Relaxed structures from a DFT study of butanal adsorbed on hydroxylated monoclinic ZrO2(-111), with 4.5 bridging OH per nm²

They can include metastable forms and reference structures, such as a clean host or a free molecule. Learned potentials proposed many of the starting structures, and made any amorphous part.

A slab (C4H20O79Zr36), relaxed in r2SCAN+rVV10 with the first 45 atoms held:
139
Lattice="11.9703 0 0 -4.9808 11.1149 0 0 0 31" pbc="T T F"
H 0.136 2.003 5.001
H 6.455 5.707 5.001
H 0.808 9.414 5
H 7.439 2.711 5.131
H 1.79 6.416 5.131
H -3.862 10.115 5.135
O -0.314 2.757 5.399
O 6.005 6.461 5.4
O 0.357 10.167 5.4
O 7.946 3.331 5.665
O 2.297 7.037 5.664
O -3.355 10.739 5.665
O 10.665 0.424 6.316
O 5.014 4.129 6.315
O -0.636 7.834 6.316
O 4.149 0.677 6.63
O 8.146 0.699 6.563
Zr 9.684 2.355 6.648
O -1.501 4.382 6.631
O 2.496 4.404 6.561
Zr 4.033 6.059 6.648
O -3.155 8.109 6.562
O 4.819 8.087 6.63
Zr -1.617 9.764 6.647
Zr 3.741 2.632 7.046
Zr -1.91 6.337 7.046
Zr 4.411 10.042 7.046
Zr 6.226 0.108 7.101
Zr 0.575 3.813 7.1
Zr 6.894 7.518 7.101
O 1.75 2.014 7.175
O 8.07 5.719 7.178
O 2.42 9.424 7.178
Zr 0.501 0.4 7.405
Zr 6.821 4.106 7.405
Zr 1.17 7.811 7.405
O 5.89 2.14 7.743
O 0.24 5.845 7.743
O 6.559 9.55 7.743
O -0.659 2.231 8.026
O 5.661 5.936 8.027
O 0.011 9.641 8.027
O 8.57 3.07 8.241
O 2.919 6.775 8.241
O -2.731 10.48 8.24
O 3.801 3.022 8.987
O -1.854 6.724 8.979
O 4.461 10.408 8.994
O 6.687 0.187 9.326
O 1.032 3.889 9.308
O 7.347 7.61 9.312
O 0.241 0.314 9.545
O 6.56 4.017 9.543
O 0.916 7.731 9.543
Zr -0.086 5.734 9.839
Zr 6.226 9.44 9.847
Zr 5.559 2.032 9.85
O 4.247 0.468 10.011
O -1.399 4.166 10.023
O 4.914 7.869 10.049
Zr -0.281 2.335 10.169
Zr 6.048 6.038 10.156
Zr 0.388 9.747 10.174
Zr 8.623 3.551 10.254
Zr 2.965 7.245 10.281
Zr -2.681 10.973 10.257
O 9.736 1.717 10.406
O 4.103 5.433 10.442
O -1.561 9.148 10.413
Zr 8.423 0.154 10.594
Zr 2.771 3.868 10.58
Zr -2.875 7.577 10.573
O 1.783 1.88 10.883
O 8.117 5.577 10.856
O 2.448 9.261 10.916
O 7.302 1.994 11.112
O 1.653 5.697 11.071
O -4 9.411 11.111
O 4.538 2.89 11.445
O -1.109 6.622 11.415
O 5.212 10.296 11.453
O -0.239 2.771 12.193
O 6.139 6.533 12.177
O 0.437 10.246 12.2
O 9.005 3.659 12.388
O -2.316 11.08 12.395
O 3.315 7.34 12.516
O 8.086 0.049 12.694
O 2.45 3.761 12.688
O -3.2 7.459 12.674
Zr 1.516 1.781 13.026
Zr 7.88 5.472 13.006
Zr 2.171 9.187 13.05
O 6.583 3.889 13.216
O 0.269 0.174 13.306
Zr 7.752 2.087 13.324
O 0.93 7.582 13.326
Zr -3.514 9.503 13.32
Zr 4.595 3.3 13.383
Zr 2.073 5.74 13.388
Zr -1.064 6.962 13.36
Zr 5.257 10.681 13.391
O 0.09 5.141 13.656
O 9.825 1.508 13.813
Zr -1.356 3.55 13.777
Zr 5.085 7.27 13.75
O -1.47 8.94 13.781
O 6.516 8.895 13.845
Zr -0.687 10.973 13.791
O 5.835 1.52 13.877
O 4.183 5.275 13.864
O 3.326 1.784 14.111
O -2.342 5.484 14.14
O 3.975 9.182 14.148
O 6.779 6.236 14.73
O 0.407 2.614 14.764
O 1.044 10.018 14.774
O 8.625 3.153 15.019
O -2.628 10.565 15.034
H 0.92 3.267 15.256
H 7.272 6.782 15.349
H 1.552 10.662 15.279
H 1.897 0.203 15.428
H 8.174 3.91 15.408
O 2.131 5.982 15.424
O 4.093 7.194 15.834
H 3.649 8.058 15.848
C 3.135 6.166 16.316
H 3.783 5.285 16.407
H 1.074 7.852 16.801
H 2.475 8.752 17.35
C 1.81 7.916 17.607
C 2.603 6.615 17.669
H 1.953 5.812 18.03
H 3.435 6.701 18.374
C 1.12 8.236 18.926
H 0.565 9.173 18.868
H 0.413 7.446 19.193
H 1.842 8.322 19.741

A slab (C4H20O79Zr36), relaxed in r2SCAN+rVV10 with the first 45 atoms held:
139
Lattice="11.9703 0 0 -4.9808 11.1149 0 0 0 31" pbc="T T F"
H 0.136 2.003 5.001
H 6.455 5.707 5.001
H 0.808 9.414 5
H 7.439 2.711 5.131
H 1.79 6.416 5.131
H -3.862 10.115 5.135
O -0.314 2.757 5.399
O 6.005 6.461 5.4
O 0.357 10.167 5.4
O 7.946 3.331 5.665
O 2.297 7.037 5.664
O -3.355 10.739 5.665
O 10.665 0.424 6.316
O 5.014 4.129 6.315
O -0.636 7.834 6.316
O 4.149 0.677 6.63
O 8.146 0.699 6.563
Zr 9.684 2.355 6.648
O -1.501 4.382 6.631
O 2.496 4.404 6.561
Zr 4.033 6.059 6.648
O -3.155 8.109 6.562
O 4.819 8.087 6.63
Zr -1.617 9.764 6.647
Zr 3.741 2.632 7.046
Zr -1.91 6.337 7.046
Zr 4.411 10.042 7.046
Zr 6.226 0.108 7.101
Zr 0.575 3.813 7.1
Zr 6.894 7.518 7.101
O 1.75 2.014 7.175
O 8.07 5.719 7.178
O 2.42 9.424 7.178
Zr 0.501 0.4 7.405
Zr 6.821 4.106 7.405
Zr 1.17 7.811 7.405
O 5.89 2.14 7.743
O 0.24 5.845 7.743
O 6.559 9.55 7.743
O -0.659 2.231 8.026
O 5.661 5.936 8.027
O 0.011 9.641 8.027
O 8.57 3.07 8.241
O 2.919 6.775 8.241
O -2.731 10.48 8.24
O 3.792 2.998 8.994
O -1.85 6.727 8.987
O 4.466 10.429 8.98
O 6.678 0.2 9.312
O 1.037 3.892 9.325
O 7.352 7.594 9.308
O 0.247 0.321 9.542
O 6.561 4.019 9.545
O 0.91 7.722 9.543
Zr 5.556 2.03 9.847
Zr 6.233 9.439 9.84
Zr -0.091 5.737 9.85
O 4.244 0.46 10.049
O -1.403 4.173 10.011
O 4.921 7.871 10.023
Zr -0.281 2.337 10.174
Zr 6.039 6.04 10.169
Zr 0.398 9.743 10.156
Zr 8.62 3.563 10.258
Zr 2.973 7.256 10.254
Zr -2.685 10.95 10.281
O 9.74 1.738 10.413
O 4.085 5.422 10.406
O -1.547 9.139 10.441
Zr 8.426 0.167 10.573
Zr 2.773 3.859 10.594
Zr -2.879 7.573 10.58
O 1.779 1.851 10.916
O 8.103 5.586 10.883
O 2.467 9.282 10.856
O 7.301 2.001 11.111
O 1.651 5.699 11.112
O -3.998 9.402 11.071
O -1.112 6.595 11.445
O 5.212 10.327 11.416
O 4.543 2.887 11.452
O -0.233 2.836 12.199
O 6.081 6.476 12.194
O 0.489 10.238 12.177
O 8.985 3.67 12.395
O 3.355 7.365 12.388
O -2.335 11.044 12.516
O 8.101 0.049 12.675
O 2.436 3.755 12.694
O -3.2 7.467 12.688
Zr 1.502 1.777 13.05
Zr 7.836 5.487 13.026
Zr 2.23 9.177 13.006
O 0.933 7.595 13.215
O 0.261 0.173 13.328
Zr 7.787 2.093 13.321
O 6.59 3.88 13.306
Zr 2.102 5.793 13.324
Zr 4.589 3.271 13.391
Zr -1.055 7.006 13.383
Zr -3.578 9.445 13.389
Zr 5.256 10.667 13.36
O 6.41 8.847 13.655
O 5.847 1.485 13.845
O 9.832 1.531 13.781
Zr -1.356 3.564 13.791
O 4.175 5.213 13.813
Zr 4.964 7.255 13.777
Zr -0.565 10.975 13.75
O 0.185 5.225 13.877
O -1.466 8.98 13.865
O 3.307 1.773 14.147
O -2.324 5.49 14.11
O 3.978 9.189 14.141
O 1.129 9.94 14.73
O 0.375 2.61 14.774
O 6.727 6.32 14.764
O 8.674 3.155 15.034
O 2.975 6.858 15.019
H 0.882 3.255 15.278
H 7.241 6.972 15.256
H 1.623 10.488 15.348
H 8.219 3.908 15.429
H 2.523 7.615 15.409
O -3.521 9.679 15.425
O -1.56 10.898 15.83
H 2.986 0.651 15.853
C -2.521 9.876 16.32
H -1.874 8.996 16.426
H 0.411 0.466 16.757
H 1.806 1.365 17.318
C 1.134 0.535 17.574
C -3.061 10.346 17.663
H -3.717 9.551 18.03
H -2.233 10.439 18.373
H -0.122 1.815 18.799
C 0.425 0.874 18.878
H 11.678 0.094 19.142
H 1.134 0.966 19.704

A slab (C4H20O79Zr36), relaxed in r2SCAN+rVV10 with the first 45 atoms held:
139
Lattice="11.9703 0 0 -4.9808 11.1149 0 0 0 31" pbc="T T F"
H 0.136 2.003 5.001
H 6.455 5.707 5.001
H 0.808 9.414 5
H 7.439 2.711 5.131
H 1.79 6.416 5.131
H -3.862 10.115 5.135
O -0.314 2.757 5.399
O 6.005 6.461 5.4
O 0.357 10.167 5.4
O 7.946 3.331 5.665
O 2.297 7.037 5.664
O -3.355 10.739 5.665
O 10.665 0.424 6.316
O 5.014 4.129 6.315
O -0.636 7.834 6.316
O 4.149 0.677 6.63
O 8.146 0.699 6.563
Zr 9.684 2.355 6.648
O -1.501 4.382 6.631
O 2.496 4.404 6.561
Zr 4.033 6.059 6.648
O -3.155 8.109 6.562
O 4.819 8.087 6.63
Zr -1.617 9.764 6.647
Zr 3.741 2.632 7.046
Zr -1.91 6.337 7.046
Zr 4.411 10.042 7.046
Zr 6.226 0.108 7.101
Zr 0.575 3.813 7.1
Zr 6.894 7.518 7.101
O 1.75 2.014 7.175
O 8.07 5.719 7.178
O 2.42 9.424 7.178
Zr 0.501 0.4 7.405
Zr 6.821 4.106 7.405
Zr 1.17 7.811 7.405
O 5.89 2.14 7.743
O 0.24 5.845 7.743
O 6.559 9.55 7.743
O -0.659 2.231 8.026
O 5.661 5.936 8.027
O 0.011 9.641 8.027
O 8.57 3.07 8.241
O 2.919 6.775 8.241
O -2.731 10.48 8.24
O 3.791 2.999 8.994
O -1.849 6.725 8.989
O 4.466 10.425 8.982
O 6.679 0.199 9.31
O 1.036 3.894 9.326
O 7.355 7.596 9.312
O 0.247 0.32 9.542
O 6.56 4.017 9.546
O 0.911 7.721 9.543
Zr 5.556 2.029 9.847
Zr 6.234 9.439 9.842
Zr -0.092 5.738 9.853
O 4.242 0.461 10.042
O -1.403 4.172 10.017
O 4.923 7.872 10.028
Zr -0.282 2.338 10.171
Zr 6.04 6.039 10.169
Zr 0.399 9.742 10.152
Zr 8.618 3.56 10.258
Zr 2.973 7.253 10.254
Zr -2.685 10.954 10.279
O 9.738 1.737 10.406
O 4.085 5.421 10.405
O -1.547 9.14 10.438
Zr 8.427 0.167 10.575
Zr 2.772 3.857 10.596
Zr -2.875 7.571 10.585
O 1.773 1.857 10.911
O 8.104 5.583 10.882
O 2.471 9.279 10.856
O 7.298 1.996 11.112
O 1.651 5.698 11.115
O -3.997 9.402 11.08
O 5.226 10.344 11.419
O 4.54 2.882 11.456
O -1.109 6.593 11.453
O -0.238 2.817 12.203
O 6.074 6.462 12.192
O 0.508 10.266 12.159
O 8.978 3.657 12.393
O 3.353 7.364 12.391
O -2.359 11.066 12.499
O 8.106 0.046 12.677
O 2.433 3.751 12.699
O -3.207 7.455 12.693
Zr 7.833 5.479 13.024
Zr 2.232 9.178 13.004
Zr 1.498 1.777 13.052
O 0.931 7.601 13.222
Zr 7.783 2.088 13.323
O 6.585 3.876 13.315
Zr 2.1 5.792 13.327
O 0.274 0.163 13.415
Zr 4.588 3.266 13.396
Zr -1.056 7.009 13.394
Zr -3.581 9.435 13.38
Zr 5.258 10.662 13.368
O 6.402 8.835 13.621
O -1.453 9.015 13.741
Zr -0.576 10.97 13.721
O 5.847 1.484 13.849
O 9.831 1.527 13.786
Zr -1.362 3.554 13.794
O 4.173 5.209 13.818
Zr 4.965 7.249 13.776
O 0.189 5.226 13.886
O -2.325 5.469 14.092
O 3.977 9.189 14.145
O 3.306 1.763 14.154
O 1.113 9.939 14.727
O 0.38 2.621 14.783
O 6.737 6.333 14.763
O 8.671 3.15 15.037
O 2.969 6.854 15.024
H 0.88 3.305 15.243
H 7.254 7.008 15.223
H 1.606 10.516 15.319
H 8.216 3.906 15.427
H 2.518 7.613 15.411
O -3.507 9.402 15.439
H 2.974 0.601 15.805
H -1.876 7.218 15.817
H -0.396 8.229 15.824
O -1.644 10.818 15.783
C -2.668 9.886 16.378
C -1.158 7.755 16.453
H 0.028 5.981 16.83
H -3.211 10.545 17.074
C -1.931 8.837 17.202
C -0.504 6.75 17.393
H -2.694 8.354 17.823
H -1.259 9.365 17.885
H -1.249 6.255 18.022
H 0.216 7.241 18.052

A slab (C4H20O79Zr36), relaxed in r2SCAN+rVV10 with the first 45 atoms held:
139
Lattice="11.9703 0 0 -4.9808 11.1149 0 0 0 31" pbc="T T F"
H 0.136 2.003 5.001
H 6.455 5.707 5.001
H 0.808 9.414 5
H 7.439 2.711 5.131
H 1.79 6.416 5.131
H -3.862 10.115 5.135
O -0.314 2.757 5.399
O 6.005 6.461 5.4
O 0.357 10.167 5.4
O 7.946 3.331 5.665
O 2.297 7.037 5.664
O -3.355 10.739 5.665
O 10.665 0.424 6.316
O 5.014 4.129 6.315
O -0.636 7.834 6.316
O 4.149 0.677 6.63
O 8.146 0.699 6.563
Zr 9.684 2.355 6.648
O -1.501 4.382 6.631
O 2.496 4.404 6.561
Zr 4.033 6.059 6.648
O -3.155 8.109 6.562
O 4.819 8.087 6.63
Zr -1.617 9.764 6.647
Zr 3.741 2.632 7.046
Zr -1.91 6.337 7.046
Zr 4.411 10.042 7.046
Zr 6.226 0.108 7.101
Zr 0.575 3.813 7.1
Zr 6.894 7.518 7.101
O 1.75 2.014 7.175
O 8.07 5.719 7.178
O 2.42 9.424 7.178
Zr 0.501 0.4 7.405
Zr 6.821 4.106 7.405
Zr 1.17 7.811 7.405
O 5.89 2.14 7.743
O 0.24 5.845 7.743
O 6.559 9.55 7.743
O -0.659 2.231 8.026
O 5.661 5.936 8.027
O 0.011 9.641 8.027
O 8.57 3.07 8.241
O 2.919 6.775 8.241
O -2.731 10.48 8.24
O 3.792 3 8.993
O -1.85 6.728 8.987
O 4.467 10.429 8.98
O 6.678 0.2 9.311
O 1.036 3.893 9.324
O 7.353 7.595 9.309
O 0.246 0.32 9.543
O 6.561 4.019 9.546
O 0.91 7.722 9.543
Zr 5.556 2.03 9.847
Zr -0.092 5.737 9.849
Zr 6.234 9.44 9.841
O 4.243 0.46 10.046
O -1.404 4.173 10.01
O 4.921 7.871 10.021
Zr -0.282 2.337 10.172
Zr 6.039 6.041 10.17
Zr 0.398 9.743 10.155
Zr 8.619 3.563 10.258
Zr 2.973 7.256 10.253
Zr -2.685 10.951 10.282
O 9.74 1.737 10.413
O 4.086 5.422 10.408
O -1.547 9.139 10.443
Zr 8.426 0.167 10.573
Zr 2.773 3.859 10.593
Zr -2.88 7.574 10.583
O 1.778 1.853 10.912
O 8.104 5.587 10.885
O 2.467 9.282 10.856
O 7.3 2 11.111
O 1.651 5.699 11.111
O -3.997 9.402 11.075
O -1.112 6.595 11.445
O 5.21 10.323 11.418
O 4.541 2.884 11.452
O -0.233 2.838 12.198
O 6.082 6.481 12.194
O 0.497 10.252 12.173
O 8.983 3.668 12.393
O 3.356 7.366 12.387
O -2.337 11.052 12.513
O 8.103 0.05 12.675
O 2.435 3.755 12.692
O -3.199 7.468 12.694
Zr 1.501 1.779 13.046
Zr 7.835 5.486 13.027
Zr 2.232 9.178 13.005
O 0.934 7.597 13.215
O 0.259 0.174 13.315
Zr 7.785 2.093 13.32
O 6.587 3.88 13.298
Zr 2.103 5.793 13.323
Zr 4.588 3.271 13.39
Zr -1.054 7.006 13.38
Zr -3.578 9.449 13.393
Zr 5.256 10.669 13.362
O 6.413 8.848 13.668
Zr -0.565 10.973 13.744
O 5.847 1.487 13.847
O 9.831 1.532 13.783
Zr -1.357 3.561 13.79
O 4.173 5.213 13.81
Zr 4.964 7.255 13.778
O -1.452 8.991 13.833
O 0.187 5.227 13.879
O 3.305 1.774 14.149
O -2.323 5.484 14.102
O 3.978 9.189 14.14
O 1.127 9.938 14.73
O 0.379 2.609 14.773
O 6.717 6.308 14.765
O 8.668 3.157 15.032
O 2.976 6.858 15.018
H 0.883 3.269 15.261
H 7.219 6.949 15.284
H 1.617 10.486 15.35
H 8.213 3.91 15.428
H 2.526 7.616 15.409
O -3.483 9.695 15.415
H 3.026 0.708 15.811
O -1.547 10.943 15.87
H -2.89 7.163 16.086
H -0.931 8.619 16.225
C -2.566 9.983 16.371
C -1.766 8.796 16.907
C -2.596 7.53 17.076
H -3.055 10.52 17.196
H -1.957 6.748 17.496
H 7.447 8.431 17.51
H -1.335 9.097 17.867
C 8.138 7.709 17.95
H 7.603 6.766 18.076
H -3.559 8.071 18.945

A slab (C4H20O79Zr36), relaxed in r2SCAN+rVV10 with the first 45 atoms held:
139
Lattice="11.9703 0 0 -4.9808 11.1149 0 0 0 31" pbc="T T F"
H 0.136 2.003 5.001
H 6.455 5.707 5.001
H 0.808 9.414 5
H 7.439 2.711 5.131
H 1.79 6.416 5.131
H -3.862 10.115 5.135
O -0.314 2.757 5.399
O 6.005 6.461 5.4
O 0.357 10.167 5.4
O 7.946 3.331 5.665
O 2.297 7.037 5.664
O -3.355 10.739 5.665
O 10.665 0.424 6.316
O 5.014 4.129 6.315
O -0.636 7.834 6.316
O 4.149 0.677 6.63
O 8.146 0.699 6.563
Zr 9.684 2.355 6.648
O -1.501 4.382 6.631
O 2.496 4.404 6.561
Zr 4.033 6.059 6.648
O -3.155 8.109 6.562
O 4.819 8.087 6.63
Zr -1.617 9.764 6.647
Zr 3.741 2.632 7.046
Zr -1.91 6.337 7.046
Zr 4.411 10.042 7.046
Zr 6.226 0.108 7.101
Zr 0.575 3.813 7.1
Zr 6.894 7.518 7.101
O 1.75 2.014 7.175
O 8.07 5.719 7.178
O 2.42 9.424 7.178
Zr 0.501 0.4 7.405
Zr 6.821 4.106 7.405
Zr 1.17 7.811 7.405
O 5.89 2.14 7.743
O 0.24 5.845 7.743
O 6.559 9.55 7.743
O -0.659 2.231 8.026
O 5.661 5.936 8.027
O 0.011 9.641 8.027
O 8.57 3.07 8.241
O 2.919 6.775 8.241
O -2.731 10.48 8.24
O 3.796 3.018 8.986
O -1.853 6.719 8.994
O 4.469 10.418 8.989
O 6.686 0.191 9.311
O 1.031 3.906 9.318
O 7.361 7.609 9.324
O 0.242 0.312 9.546
O 6.56 4.019 9.546
O 0.911 7.726 9.546
Zr 5.559 2.028 9.843
Zr 6.236 9.438 9.847
Zr -0.097 5.742 9.856
O 4.242 0.465 10.003
O -1.407 4.17 10.018
O 4.918 7.874 10.009
Zr -0.285 2.341 10.162
Zr 6.039 6.047 10.168
Zr 0.389 9.749 10.163
Zr 8.616 3.55 10.262
Zr 2.971 7.261 10.262
Zr -2.682 10.968 10.261
O 9.741 1.72 10.411
O 4.093 5.432 10.421
O -1.557 9.141 10.419
Zr 8.424 0.155 10.583
Zr 2.771 3.869 10.582
Zr -2.866 7.569 10.601
O 1.772 1.882 10.877
O 8.099 5.577 10.885
O 2.454 9.28 10.881
O 7.295 1.982 11.105
O 1.65 5.706 11.114
O -3.994 9.405 11.128
O 4.532 2.877 11.44
O 5.22 10.296 11.443
O -1.105 6.593 11.469
O -0.228 2.828 12.192
O 6.088 6.543 12.19
O 0.478 10.283 12.172
O 8.98 3.62 12.382
O 3.343 7.369 12.401
O -2.32 11.098 12.393
O 8.103 0.045 12.692
O 2.442 3.764 12.687
O -3.206 7.452 12.705
Zr 1.525 1.789 13.017
Zr 7.84 5.47 13.016
Zr 2.199 9.187 13.019
O 6.582 3.877 13.248
O 0.284 0.175 13.308
Zr 7.767 2.076 13.323
Zr 2.106 5.801 13.33
O 0.927 7.601 13.272
Zr -3.521 9.489 13.338
Zr 4.595 3.272 13.376
Zr -1.08 6.973 13.427
Zr 5.279 10.662 13.383
O -1.426 8.983 13.683
Zr -0.664 10.98 13.744
O 9.842 1.505 13.812
Zr -1.354 3.521 13.779
O 4.188 5.224 13.811
Zr 4.983 7.242 13.792
O 5.841 1.496 13.87
O 0.2 5.208 13.889
O 6.514 8.9 13.866
O 3.32 1.778 14.115
O -2.322 5.4 14.056
O 3.996 9.171 14.122
O 0.4 2.58 14.769
O 6.734 6.274 14.751
O 1.055 9.989 14.77
O 8.629 3.124 15.035
O 2.992 6.848 15.044
O -2.584 10.554 15.06
H 0.903 3.262 15.228
H 7.327 6.907 15.183
H 1.57 10.661 15.231
H 1.956 0.217 15.424
H 8.168 3.883 15.412
H 2.549 7.618 15.418
O -2.725 7.647 15.628
H 0.066 7.676 15.75
C -2.52 8.337 16.612
H -1.284 5.707 16.661
H 0.452 5.442 16.825
C -0.105 7.528 16.822
H -3.352 8.907 17.061
H -0.917 9.524 17.122
C -0.379 6.067 17.154
H 0.834 7.842 17.288
C -1.2 8.475 17.287
H -0.499 5.931 18.232
H -1.376 8.393 18.367
